Relaxed structures from a DFT study of interstitial H in amorphous Ga2O3

They can include metastable forms and reference structures, such as a clean host or a free molecule. Learned potentials proposed many of the starting structures, and made any amorphous part.

A periodic cell (72 Ga, 1 H and 108 O atoms, charge -1), relaxed in r2SCAN:
181
Lattice="12.8758 0 0 0 12.8758 0 0 0 12.8758" pbc="T T T"
Ga 3.491 0.464 0.063
O 0.044 3.142 0.051
Ga 1.14 7.622 0.08
Ga 11.212 9.488 0.117
O 1.718 0.799 0.165
O 2.571 8.896 0.2
O 2.974 3.49 0.252
O 1.233 11.098 0.271
O 7.976 6.226 0.35
Ga 11.326 2.236 0.69
O 2.606 6.461 0.796
Ga 3.866 7.828 0.837
Ga 1.506 2.453 0.895
O 12.789 8.834 0.929
O 12.026 0.487 0.998
Ga 4.807 3.008 1.036
O 8.268 12.09 0.985
O 10.738 4.364 1.145
Ga 6.772 7.394 1.177
Ga 6.965 10.757 1.186
O 4.688 1.151 1.313
O 6.338 4.127 1.326
O 7.654 9.017 1.275
O 9.525 2.079 1.396
Ga 12.228 5.388 1.481
O 10.508 9.338 1.831
Ga 1.213 10.385 1.976
Ga 8.82 0.551 2.146
Ga 2.684 5.097 2.061
O 4.795 8.625 2.204
O 5.58 11.353 2.221
O 0.835 4.805 2.444
O 11.727 2.394 2.607
O 3.878 3.698 2.572
O 11.444 6.693 2.557
O 2.736 11.051 2.627
O 7.161 1.278 2.714
Ga 11.989 8.438 2.667
Ga 8.949 9.124 2.694
Ga 11.973 0.196 2.84
O 1.54 2.303 2.755
Ga 7.044 4.817 2.844
O 6.33 6.523 2.764
Ga 5.627 0.221 2.881
Ga 10.006 3.226 2.971
O 8.857 4.753 3.049
O 0.97 8.754 3.083
Ga 4.23 10.268 3.134
O 12.807 11.347 3.093
O 10.158 12.771 3.259
O 3.383 6.258 3.384
O 8.145 10.493 3.468
Ga 0.109 3.368 3.555
O 8.902 7.504 3.605
Ga 10.13 6.001 3.703
Ga 3.153 2.41 3.788
Ga 4.917 7.387 3.754
O 4.333 0.939 3.992
O 11.195 4.396 4.085
O 9.218 2.162 4.35
O 6.44 3.842 4.276
Ga 7.332 2.093 4.432
O 11.394 9.126 4.372
O 3.736 8.731 4.5
O 12.217 0.892 4.596
Ga 1.954 8.414 4.568
O 6.195 8.413 4.726
O 6.624 12.474 4.696
Ga 12.592 10.496 4.763
O 4.417 11.085 4.88
Ga 10.307 0.688 5.032
Ga 3.153 5.606 5.122
Ga 7.751 7.549 5.079
Ga 7.843 11.164 5.097
O 2.194 1.395 5.172
O 3.111 3.797 5.224
O 0.416 3.857 5.325
O 10.78 6.5 5.417
Ga 3.527 12.729 5.358
O 1.792 6.835 5.504
O 4.91 6.149 5.586
O 1.078 9.576 5.704
Ga 10.569 8.284 5.811
Ga 5.145 9.64 5.782
Ga 0.516 0.252 5.941
Ga 6.224 4.82 5.887
Ga 11.833 4.948 5.894
O 7.795 5.864 5.891
O 9.213 12.153 5.893
O 12.008 11.682 6.039
O 8.774 8.66 6.129
O 1.999 11.97 6.084
Ga 6.34 0.654 6.201
H 6.746 2.593 6.235
Ga 1.708 2.862 6.218
O 6.784 10.394 6.482
O 10.402 1.355 6.836
O 6.964 3.374 6.819
O 4.605 0.343 6.901
O 0.497 1.628 7.175
O 4.502 8.695 7.246
O 11.27 9.175 7.238
Ga 1.853 10.425 7.24
O 12.794 5.979 7.28
Ga 1.363 7.089 7.336
O 10.985 4.206 7.445
Ga 9.239 0.094 7.591
O 7.549 0.812 7.707
Ga 4.935 6.934 7.706
Ga 7.504 9.154 7.665
Ga 8.232 6.062 7.784
O 2.957 6.255 7.787
O 6.875 7.381 7.812
Ga 11.621 10.95 7.776
O 2.342 3.253 7.913
O 5.194 5.037 7.901
Ga 11.018 2.49 8.129
O 9.881 6.692 8.221
O 1.4 8.71 8.226
O 3.456 10.832 8.239
O 0.515 11.367 8.164
Ga 7.73 2.686 8.405
Ga 3.36 4.63 8.467
Ga 11.5 5.682 8.618
Ga 3.979 12.606 8.552
O 10.398 12.054 8.682
O 7.787 4.631 8.825
Ga 10.51 8.498 8.833
Ga 1.251 2.03 8.916
O 8.877 9.293 8.889
Ga 4.536 9.403 9.049
O 2.318 0.446 9.157
O 9.37 2.248 9.188
O 6.391 9.93 9.195
O 12.304 2.324 9.405
O 6.193 2.631 9.469
O 11.873 7.439 9.464
Ga 5.971 4.476 9.554
O 4.766 7.522 9.571
O 11.626 10.021 9.652
Ga 1.09 12.058 9.747
Ga 0.405 9.034 9.82
O 5.267 12.636 9.895
O 4.019 4.33 10.127
O 12.269 5.029 10.238
Ga 7.819 9.762 10.387
O 1.535 10.447 10.497
O 1.555 2.95 10.563
Ga 10.813 11.681 10.62
O 4.186 9.803 10.839
O 12.643 12.734 10.788
Ga 5.751 1.538 10.902
Ga 12.609 3.34 10.991
O 6.374 5.509 11.022
Ga 5.869 7.273 10.985
Ga 9.162 1.95 11.052
O 7.571 8.08 11.133
O 9.063 10.871 11.058
Ga 11.907 6.688 11.232
O 0.657 7.86 11.202
Ga 5.189 11.303 11.176
Ga 3.239 3.151 11.302
O 10.077 5.852 11.343
O 7.444 0.942 11.362
O 3.915 1.407 11.352
O 9.919 0.326 11.494
O 10.81 2.842 11.728
O 8.382 3.534 11.891
O 10.52 8.195 11.926
Ga 8.973 7.186 11.977
Ga 2.609 10.368 11.989
Ga 8.319 12.292 11.992
O 5.531 3.102 12.124
O 6.714 10.957 12.131
O 11.447 11.113 12.333
Ga 6.872 4.403 12.445
Ga 9.916 4.385 12.378
O 3.894 11.655 12.477
Ga 0.043 12.367 12.609
O 5.385 7.414 12.782
O 12.767 6.191 12.852

A periodic cell (72 Ga, 1 H and 108 O atoms, charge -1), relaxed in HSE06:
181
Lattice="12.8758 0 0 0 12.8758 0 0 0 12.8758" pbc="T T T"
O 0.046 3.121 0.04
Ga 3.494 0.465 0.084
Ga 1.145 7.622 0.065
Ga 11.225 9.477 0.124
O 1.724 0.79 0.191
O 2.579 8.883 0.164
O 2.97 3.476 0.252
O 1.22 11.088 0.279
O 7.982 6.248 0.355
Ga 11.335 2.239 0.698
O 2.612 6.464 0.798
Ga 3.868 7.829 0.826
Ga 1.504 2.445 0.899
O 12.798 8.821 0.934
O 12.027 0.484 1.006
Ga 4.807 3.005 1.036
O 8.268 12.099 0.979
O 10.759 4.36 1.13
Ga 6.777 7.406 1.174
Ga 6.963 10.77 1.175
O 4.693 1.153 1.327
O 6.337 4.138 1.315
O 7.646 9.033 1.292
O 9.539 2.084 1.408
Ga 12.234 5.394 1.47
O 10.518 9.326 1.835
Ga 1.215 10.395 1.99
Ga 8.824 0.555 2.138
Ga 2.687 5.098 2.057
O 4.785 8.623 2.2
O 5.594 11.353 2.235
O 0.839 4.807 2.431
O 11.739 2.4 2.612
O 3.874 3.697 2.562
O 11.46 6.691 2.556
O 2.75 11.041 2.612
O 7.174 1.264 2.732
Ga 12 8.435 2.671
Ga 8.955 9.125 2.692
Ga 11.967 0.184 2.844
O 1.546 2.319 2.757
Ga 7.071 4.829 2.814
O 6.339 6.527 2.755
Ga 5.636 0.217 2.9
Ga 10.022 3.227 2.977
O 8.881 4.759 3.03
O 0.973 8.765 3.094
Ga 4.237 10.267 3.136
O 12.81 11.344 3.104
O 10.153 12.785 3.258
O 3.392 6.254 3.379
Ga 0.118 3.382 3.55
O 8.175 10.485 3.492
O 8.911 7.505 3.603
Ga 10.144 6.004 3.696
Ga 4.919 7.387 3.739
Ga 3.154 2.407 3.786
O 4.333 0.934 3.995
O 11.205 4.402 4.082
O 6.486 3.853 4.25
Ga 7.348 2.104 4.435
O 9.231 2.176 4.357
O 11.408 9.118 4.375
O 3.743 8.725 4.495
O 12.21 0.871 4.597
Ga 1.963 8.413 4.574
O 6.193 8.39 4.729
O 6.613 12.457 4.706
Ga 12.6 10.487 4.77
O 4.412 11.07 4.885
Ga 10.307 0.699 5.032
Ga 3.161 5.603 5.11
Ga 7.758 7.545 5.073
Ga 7.848 11.169 5.101
O 2.201 1.396 5.17
O 3.1 3.799 5.207
O 0.414 3.854 5.322
O 10.786 6.499 5.409
Ga 3.53 12.725 5.362
O 1.82 6.838 5.519
O 4.907 6.125 5.59
O 1.096 9.581 5.701
Ga 6.231 4.831 5.843
Ga 10.572 8.279 5.805
Ga 5.152 9.626 5.78
Ga 0.518 0.251 5.939
Ga 11.838 4.949 5.893
O 7.798 5.861 5.89
O 9.21 12.174 5.889
O 12.022 11.67 6.046
O 8.781 8.635 6.133
O 1.998 11.973 6.081
Ga 6.34 0.651 6.191
H 6.636 2.613 6.225
Ga 1.713 2.864 6.212
O 6.798 10.371 6.469
O 10.411 1.359 6.841
O 6.79 3.368 6.842
O 4.609 0.338 6.9
O 0.52 1.626 7.166
O 11.262 9.176 7.232
Ga 1.848 10.434 7.244
O 12.789 5.991 7.273
Ga 1.362 7.093 7.345
O 4.519 8.696 7.256
O 10.995 4.21 7.442
Ga 9.244 0.104 7.586
O 7.555 0.832 7.686
Ga 4.931 6.943 7.75
Ga 7.508 9.14 7.66
Ga 8.229 6.06 7.779
O 6.877 7.374 7.813
Ga 11.622 10.947 7.779
O 2.329 3.28 7.91
O 2.937 6.283 7.851
O 5.155 5.073 7.96
Ga 10.996 2.503 8.137
O 9.878 6.679 8.222
O 1.376 8.722 8.219
O 3.456 10.835 8.231
O 0.513 11.371 8.169
Ga 7.697 2.688 8.386
Ga 3.339 4.65 8.502
Ga 11.503 5.683 8.613
Ga 3.972 12.607 8.55
O 10.386 12.042 8.674
O 7.767 4.615 8.787
Ga 10.514 8.488 8.818
Ga 1.25 2.037 8.899
O 8.88 9.271 8.884
Ga 4.553 9.423 9.05
O 2.312 0.448 9.157
O 9.348 2.259 9.178
O 6.406 9.935 9.186
O 12.299 2.323 9.389
O 6.191 2.635 9.485
O 11.863 7.431 9.465
Ga 5.954 4.472 9.558
O 4.787 7.552 9.596
O 11.624 10.018 9.645
Ga 1.084 12.064 9.749
Ga 0.404 9.045 9.819
O 5.251 12.643 9.898
O 4 4.313 10.152
O 12.256 5.02 10.234
Ga 7.83 9.75 10.369
O 1.529 10.457 10.503
O 1.541 2.937 10.555
Ga 10.803 11.674 10.618
O 4.18 9.838 10.824
O 12.636 12.72 10.797
Ga 5.748 1.541 10.909
Ga 9.156 1.947 11.041
Ga 12.601 3.329 10.981
O 6.379 5.498 11.024
Ga 5.888 7.265 10.997
O 9.046 10.876 11.046
O 7.582 8.081 11.138
Ga 11.908 6.684 11.228
O 0.644 7.865 11.195
Ga 5.181 11.322 11.185
Ga 3.214 3.132 11.307
O 7.441 0.943 11.358
O 3.918 1.404 11.373
O 10.082 5.852 11.356
O 9.906 0.32 11.474
O 10.81 2.83 11.725
O 8.393 3.531 11.896
O 10.527 8.189 11.939
Ga 8.983 7.187 11.985
Ga 2.604 10.376 11.989
Ga 8.311 12.294 11.985
O 5.542 3.084 12.136
O 6.702 10.98 12.14
O 11.434 11.101 12.332
Ga 6.873 4.381 12.436
Ga 9.93 4.375 12.37
O 3.885 11.659 12.483
Ga 0.026 12.351 12.615
O 12.775 6.192 12.842
O 5.393 7.422 12.783

A periodic cell (72 Ga, 1 H and 108 O atoms, charge -1), relaxed in r2SCAN:
181
Lattice="12.8758 0 0 0 12.8758 0 0 0 12.8758" pbc="T T T"
O 0.051 3.086 0.02
O 1.77 0.746 0.052
O 2.965 3.455 0.144
Ga 1.104 7.595 0.105
Ga 11.118 9.482 0.146
O 2.576 8.867 0.187
O 7.964 6.232 0.282
O 1.152 11.103 0.429
Ga 11.294 2.277 0.694
Ga 1.541 2.4 0.814
Ga 3.884 7.807 0.84
O 8.075 12.053 0.847
Ga 4.746 3.118 0.907
O 2.566 6.479 0.859
O 12.686 8.729 0.899
O 12.041 0.531 1.014
O 4.671 1.198 1.081
O 10.729 4.346 1.135
Ga 6.798 7.352 1.227
Ga 6.774 10.659 1.207
O 6.326 4.117 1.273
O 9.49 2.043 1.417
Ga 12.184 5.418 1.501
O 7.632 8.979 1.467
O 10.461 9.424 1.899
Ga 8.764 0.448 2.042
Ga 2.63 5.172 2.167
O 4.775 8.643 2.217
Ga 1.247 10.561 2.176
O 5.62 11.448 2.447
O 3.839 3.746 2.499
O 0.789 4.834 2.479
Ga 5.476 0.392 2.585
O 11.692 2.382 2.628
O 11.41 6.715 2.575
Ga 11.955 8.474 2.645
O 1.532 2.311 2.687
O 2.819 11.216 2.678
O 7.156 1.166 2.772
O 6.321 6.459 2.81
Ga 8.905 9.24 2.832
Ga 11.928 0.271 2.862
Ga 6.978 4.721 2.858
Ga 9.951 3.196 2.992
O 8.806 4.727 3.038
O 0.958 8.887 3.07
Ga 4.262 10.323 3.199
O 12.803 11.444 3.199
O 10.117 12.819 3.248
Ga 0.092 3.37 3.532
O 3.348 6.306 3.471
O 8.119 10.701 3.536
O 8.89 7.524 3.62
Ga 3.134 2.462 3.739
Ga 10.084 5.996 3.695
Ga 4.91 7.394 3.764
O 4.38 1.039 3.922
O 11.158 4.39 4.067
O 6.395 3.641 4.257
O 9.207 2.189 4.448
O 11.409 9.121 4.388
Ga 7.362 2.007 4.503
Ga 1.963 8.461 4.535
O 3.738 8.843 4.477
O 12.205 0.9 4.642
O 6.205 8.417 4.707
Ga 12.573 10.492 4.819
O 4.59 11.213 4.918
Ga 10.325 0.731 5.069
O 2.198 1.371 5.104
Ga 7.692 7.423 5.062
Ga 7.804 11.493 5.115
O 6.892 0.317 5.248
O 3.074 3.814 5.181
O 0.386 3.811 5.316
Ga 3.142 5.653 5.259
Ga 3.591 12.797 5.322
O 10.759 6.468 5.419
O 1.686 6.887 5.411
O 4.989 6.102 5.528
O 1.118 9.614 5.712
O 7.781 5.656 5.775
Ga 10.579 8.251 5.81
Ga 5.226 9.695 5.772
Ga 0.567 0.22 5.948
Ga 11.82 4.926 5.878
O 9.337 12.157 5.925
Ga 6.226 4.522 5.957
O 8.78 8.538 6.086
O 12.075 11.686 6.109
Ga 1.708 2.827 6.187
O 2.117 11.989 6.167
O 6.861 10.502 6.371
O 6.844 2.709 6.574
Ga 6.277 0.838 6.912
O 10.409 1.392 6.895
O 4.49 0.47 6.96
O 4.478 8.699 7.128
O 0.546 1.593 7.177
O 11.303 9.149 7.225
O 12.803 5.946 7.271
Ga 1.353 7.071 7.257
Ga 1.941 10.382 7.258
O 10.978 4.216 7.441
O 2.97 6.082 7.399
Ga 5.044 6.913 7.448
O 6.934 7.362 7.535
Ga 7.596 9.165 7.514
Ga 9.356 0.047 7.634
Ga 8.311 6.073 7.593
O 5.264 4.899 7.702
Ga 11.695 10.899 7.82
O 2.417 3.157 7.868
O 7.705 0.712 8.062
Ga 11.016 2.53 8.19
O 9.895 6.704 8.197
O 1.465 8.629 8.23
O 0.597 11.268 8.206
Ga 7.809 2.721 8.316
Ga 3.429 4.572 8.307
O 3.501 10.765 8.377
O 7.757 4.613 8.507
Ga 11.508 5.679 8.617
Ga 3.871 12.585 8.569
O 10.494 12.015 8.721
Ga 10.525 8.504 8.837
O 8.926 9.364 8.802
Ga 1.27 2.014 8.917
O 6.441 9.813 8.881
Ga 4.657 9.303 9.01
O 2.274 0.402 9.23
O 9.409 2.421 9.234
O 4.793 7.362 9.31
O 12.331 2.302 9.424
O 6.264 2.75 9.389
O 5.411 0.087 9.495
Ga 6.014 4.586 9.47
O 11.875 7.418 9.464
O 11.69 9.973 9.667
Ga 0.443 8.953 9.816
Ga 1.085 11.98 9.799
H 5.942 12.209 9.891
O 4.045 4.434 9.991
O 12.24 5.014 10.242
Ga 7.782 9.902 10.234
O 1.595 2.997 10.517
O 1.609 10.368 10.538
Ga 10.795 11.627 10.668
Ga 5.821 1.666 10.813
O 12.645 12.68 10.814
O 6.44 5.673 10.88
Ga 5.733 7.467 10.949
Ga 12.628 3.343 10.994
O 4.73 9.231 10.979
O 6.725 11.372 10.993
Ga 9.133 2.005 11.068
O 7.507 8.225 11.104
O 3.987 1.464 11.168
Ga 3.309 3.238 11.195
Ga 11.868 6.682 11.249
O 0.668 7.8 11.21
O 9.159 10.732 11.155
O 10.027 5.876 11.283
O 9.845 0.309 11.385
O 7.443 1.102 11.428
O 10.774 2.858 11.751
Ga 8.233 12.275 11.83
O 8.338 3.623 11.88
Ga 8.89 7.24 11.859
O 10.496 8.17 11.94
O 5.453 3.295 11.995
Ga 5.467 10.532 12.09
Ga 2.421 10.405 12.155
O 3.847 11.577 12.155
Ga 9.883 4.436 12.367
Ga 6.848 4.58 12.379
O 11.46 11.105 12.385
Ga 3.533 0.441 12.642
Ga -0.001 12.375 12.641
O 12.755 6.124 12.838
O 5.384 7.224 12.85

A periodic cell (72 Ga, 1 H and 108 O atoms, charge -1), relaxed in HSE06:
181
Lattice="12.8758 0 0 0 12.8758 0 0 0 12.8758" pbc="T T T"
O 0.054 3.069 0.009
O 1.778 0.739 0.067
O 2.966 3.442 0.133
Ga 1.104 7.593 0.096
O 2.576 8.858 0.156
Ga 11.125 9.469 0.157
O 7.956 6.241 0.28
O 1.133 11.099 0.443
Ga 11.301 2.281 0.701
Ga 1.543 2.395 0.811
Ga 3.88 7.814 0.831
O 8.071 12.062 0.842
Ga 4.743 3.119 0.901
O 2.566 6.488 0.871
O 12.689 8.714 0.909
O 12.038 0.529 1.022
O 4.672 1.201 1.084
O 10.743 4.344 1.128
Ga 6.793 7.357 1.219
Ga 6.773 10.663 1.203
O 6.317 4.127 1.271
O 9.5 2.048 1.427
Ga 12.184 5.427 1.498
O 7.623 8.983 1.476
O 10.463 9.412 1.906
Ga 8.762 0.456 2.035
Ga 2.63 5.182 2.177
O 4.763 8.647 2.212
Ga 1.243 10.577 2.195
O 5.625 11.451 2.448
O 3.827 3.747 2.486
O 0.788 4.841 2.474
Ga 5.473 0.394 2.584
O 11.698 2.383 2.635
O 11.415 6.714 2.58
O 1.533 2.328 2.683
Ga 11.959 8.47 2.653
O 2.826 11.211 2.668
O 7.154 1.165 2.769
O 6.32 6.462 2.799
Ga 8.903 9.235 2.831
Ga 11.915 0.268 2.868
Ga 6.983 4.727 2.851
Ga 9.958 3.199 2.996
O 8.811 4.728 3.032
O 0.955 8.904 3.084
Ga 4.265 10.328 3.198
O 12.801 11.448 3.214
O 10.106 12.831 3.245
Ga 0.095 3.382 3.525
O 3.363 6.302 3.48
O 8.892 7.525 3.628
O 8.133 10.692 3.551
Ga 3.131 2.465 3.736
Ga 10.086 5.996 3.694
Ga 4.912 7.401 3.75
O 4.373 1.037 3.916
O 11.157 4.392 4.065
O 6.415 3.648 4.258
O 9.207 2.193 4.447
O 11.42 9.115 4.396
Ga 7.366 2.01 4.49
Ga 1.97 8.47 4.54
O 3.742 8.846 4.468
O 12.192 0.883 4.648
O 6.202 8.401 4.71
Ga 12.576 10.486 4.827
O 4.584 11.208 4.92
Ga 10.32 0.741 5.072
O 2.203 1.376 5.1
Ga 7.695 7.422 5.068
Ga 7.812 11.497 5.117
O 6.899 0.327 5.245
O 3.059 3.823 5.168
O 0.378 3.806 5.311
Ga 3.153 5.657 5.266
Ga 3.59 12.799 5.324
O 10.765 6.465 5.413
O 1.708 6.899 5.419
O 4.995 6.089 5.543
O 1.132 9.624 5.714
O 7.781 5.66 5.784
Ga 10.58 8.245 5.808
Ga 5.233 9.691 5.765
Ga 11.82 4.925 5.879
O 9.335 12.175 5.925
Ga 0.562 0.218 5.95
Ga 6.233 4.526 5.96
O 8.784 8.528 6.09
O 12.086 11.675 6.118
Ga 1.706 2.829 6.178
O 2.113 11.997 6.165
O 6.871 10.49 6.357
O 6.834 2.719 6.58
Ga 6.278 0.855 6.9
O 10.412 1.395 6.903
O 4.498 0.462 6.959
O 4.495 8.697 7.125
O 0.556 1.593 7.169
O 11.296 9.148 7.222
O 12.804 5.955 7.266
Ga 1.359 7.069 7.26
Ga 1.937 10.392 7.262
O 10.995 4.217 7.444
O 2.968 6.078 7.405
Ga 5.055 6.912 7.449
O 6.94 7.362 7.532
Ga 7.602 9.161 7.512
Ga 9.357 0.054 7.636
Ga 8.311 6.073 7.598
O 5.262 4.902 7.713
Ga 11.695 10.893 7.824
O 2.412 3.164 7.858
O 7.705 0.723 8.047
Ga 11.007 2.537 8.196
O 9.899 6.694 8.194
O 1.454 8.629 8.229
O 0.595 11.265 8.213
Ga 7.8 2.726 8.321
Ga 3.43 4.57 8.307
O 3.502 10.763 8.371
O 7.748 4.616 8.505
Ga 11.516 5.682 8.614
Ga 3.871 12.582 8.566
O 10.483 12.001 8.715
Ga 10.527 8.496 8.828
O 8.924 9.343 8.806
Ga 1.272 2.015 8.904
O 6.45 9.816 8.872
Ga 4.67 9.302 9.001
O 2.27 0.398 9.225
O 9.401 2.426 9.235
O 4.807 7.365 9.306
O 12.333 2.3 9.415
O 6.265 2.753 9.396
O 5.4 0.088 9.503
Ga 6.006 4.585 9.475
O 11.865 7.413 9.469
O 11.691 9.967 9.661
Ga 0.444 8.956 9.817
Ga 1.08 11.982 9.803
H 5.934 12.216 9.889
O 4.038 4.419 9.99
O 12.23 5.008 10.242
Ga 7.781 9.895 10.231
O 1.591 2.991 10.504
O 1.603 10.376 10.548
Ga 10.785 11.62 10.666
Ga 5.822 1.674 10.819
O 12.64 12.663 10.824
O 6.426 5.666 10.888
Ga 5.74 7.469 10.947
Ga 12.628 3.337 10.986
O 4.747 9.233 10.963
O 6.724 11.37 10.987
Ga 9.133 2.001 11.068
O 7.513 8.218 11.099
O 9.149 10.737 11.143
O 3.993 1.463 11.178
Ga 3.298 3.226 11.189
Ga 11.865 6.678 11.249
O 0.655 7.801 11.207
O 10.031 5.876 11.302
O 9.836 0.303 11.372
O 7.444 1.102 11.423
O 10.774 2.849 11.754
Ga 8.226 12.274 11.824
O 8.344 3.622 11.89
Ga 8.892 7.238 11.865
O 5.464 3.287 12
O 10.492 8.165 11.954
Ga 5.462 10.536 12.077
Ga 2.405 10.416 12.168
O 3.838 11.573 12.173
Ga 9.892 4.426 12.365
Ga 6.852 4.573 12.38
O 11.446 11.091 12.385
Ga 3.536 0.441 12.649
Ga 12.85 12.361 12.649
O 12.755 6.125 12.836
O 5.382 7.243 12.845

A periodic cell (72 Ga and 108 O atoms), relaxed in r2SCAN:
180
Lattice="12.8758 0 0 0 12.8758 0 0 0 12.8758" pbc="T T T"
O 0.053 3.176 0.038
O 12.767 6.213 -0.001
O 1.701 0.844 0.071
O 2.976 3.519 0.141
Ga 1.131 7.655 0.096
Ga 11.151 9.501 0.149
O 2.581 8.927 0.206
O 7.95 6.229 0.312
O 1.295 11.137 0.279
Ga 11.345 2.26 0.695
Ga 1.535 2.493 0.842
O 2.606 6.51 0.831
Ga 3.896 7.855 0.799
Ga 4.743 3.149 0.911
O 12.757 8.857 0.935
O 12.042 0.508 1
O 8.239 12.082 0.966
O 4.611 1.265 1.125
O 10.734 4.37 1.141
Ga 6.775 7.398 1.176
O 6.349 4.102 1.284
O 9.521 2.106 1.401
O 7.648 9.025 1.435
Ga 12.197 5.423 1.494
Ga 7.157 10.797 1.723
O 10.461 9.384 1.893
Ga 1.228 10.422 1.981
Ga 8.838 0.562 2.091
Ga 2.645 5.208 2.144
O 4.813 8.656 2.189
O 5.542 11.468 2.202
Ga 5.465 0.42 2.544
O 3.853 3.787 2.505
O 0.808 4.861 2.474
O 11.72 2.399 2.617
O 11.396 6.72 2.566
O 1.562 2.349 2.703
O 6.299 6.476 2.741
Ga 11.978 8.457 2.667
O 2.721 11.108 2.71
Ga 11.968 0.191 2.831
O 7.157 1.164 2.752
Ga 6.999 4.756 2.851
Ga 8.959 9.115 2.851
Ga 9.995 3.232 2.982
O 8.82 4.741 3.064
O 0.965 8.79 3.078
Ga 4.237 10.32 3.13
O 12.789 11.342 3.083
O 10.144 12.783 3.25
Ga 0.115 3.382 3.531
O 3.368 6.339 3.456
O 8.025 10.622 3.495
Ga 3.168 2.481 3.744
Ga 10.108 5.99 3.723
Ga 4.932 7.409 3.736
O 8.862 7.484 3.683
O 4.41 1.034 3.922
O 11.178 4.397 4.083
O 6.415 3.664 4.248
O 9.219 2.153 4.383
O 11.352 9.127 4.378
Ga 7.373 2.022 4.482
Ga 1.98 8.441 4.541
O 3.76 8.845 4.484
O 12.236 0.869 4.592
O 6.218 8.398 4.714
Ga 12.584 10.477 4.749
O 4.669 11.217 4.825
Ga 10.35 0.697 5.041
O 2.25 1.393 5.102
O 6.901 0.293 5.196
O 3.112 3.824 5.199
Ga 3.186 5.649 5.215
Ga 7.684 7.412 5.165
Ga 7.765 11.456 5.15
O 0.411 3.828 5.311
Ga 3.596 12.78 5.295
O 10.776 6.478 5.439
O 1.773 6.873 5.47
O 5.004 6.081 5.559
O 1.08 9.577 5.693
Ga 5.188 9.668 5.749
Ga 10.557 8.258 5.829
Ga 0.56 0.198 5.921
Ga 11.845 4.932 5.897
O 7.773 5.648 5.852
O 9.319 12.107 5.896
Ga 6.216 4.514 5.963
O 12.047 11.665 6.04
O 2.091 11.96 6.039
O 8.754 8.562 6.142
Ga 1.718 2.826 6.175
O 6.822 10.47 6.422
O 6.846 2.679 6.544
Ga 6.271 0.826 6.841
O 10.369 1.377 6.85
O 4.504 0.438 6.978
O 0.54 1.583 7.138
O 4.534 8.663 7.164
O 11.269 9.148 7.244
Ga 1.887 10.404 7.207
O 12.829 5.947 7.289
Ga 1.383 7.075 7.301
O 10.989 4.208 7.444
Ga 5.024 6.875 7.529
Ga 9.328 0.02 7.607
O 3.026 6.162 7.563
O 6.922 7.343 7.642
Ga 7.541 9.168 7.628
O 5.26 4.87 7.741
Ga 8.29 6.023 7.682
Ga 11.67 10.906 7.779
O 2.383 3.182 7.865
O 7.653 0.641 8.033
O 0.561 11.345 8.13
Ga 11.003 2.504 8.154
O 9.882 6.671 8.239
O 1.448 8.665 8.223
O 3.479 10.789 8.187
Ga 7.795 2.628 8.315
Ga 3.406 4.57 8.339
O 7.739 4.513 8.539
Ga 11.518 5.679 8.624
Ga 3.864 12.57 8.58
O 10.492 12.037 8.696
Ga 1.249 2.014 8.889
Ga 10.507 8.508 8.861
O 8.881 9.315 8.886
Ga 4.559 9.326 8.981
O 6.398 9.861 9.082
O 2.255 0.415 9.202
O 9.4 2.314 9.219
O 12.32 2.309 9.388
O 6.215 2.582 9.36
O 4.824 7.431 9.449
Ga 5.991 4.421 9.482
O 11.869 7.428 9.475
O 11.681 9.998 9.649
Ga 0.435 8.99 9.813
Ga 1.026 12.019 9.753
O 5.242 12.633 9.805
O 4.058 4.382 10.014
O 12.27 5.022 10.245
Ga 7.784 9.811 10.404
O 1.569 2.991 10.502
O 1.54 10.428 10.49
Ga 10.83 11.662 10.654
Ga 5.777 1.542 10.836
O 4.199 9.751 10.774
O 12.609 12.721 10.798
O 6.494 5.502 10.884
Ga 5.894 7.248 10.918
Ga 12.622 3.334 10.979
Ga 9.147 1.925 11.067
O 7.575 8.078 11.091
O 9.177 10.785 11.081
Ga 5.21 11.271 11.058
O 3.931 1.467 11.204
Ga 3.26 3.215 11.198
Ga 11.915 6.682 11.246
O 0.689 7.83 11.202
O 10.076 5.842 11.321
O 7.42 0.939 11.391
O 9.87 0.293 11.496
O 10.823 2.813 11.733
O 6.805 10.909 11.802
O 8.394 3.53 11.88
Ga 8.965 7.18 11.933
Ga 8.273 12.204 11.94
O 5.521 3.192 12.013
O 10.524 8.169 11.97
Ga 2.637 10.365 11.956
Ga 6.903 4.446 12.4
Ga 9.938 4.372 12.354
O 11.481 11.112 12.377
O 3.925 11.684 12.367
Ga 0.055 12.368 12.62
Ga 3.449 0.501 12.724
O 5.399 7.378 12.74
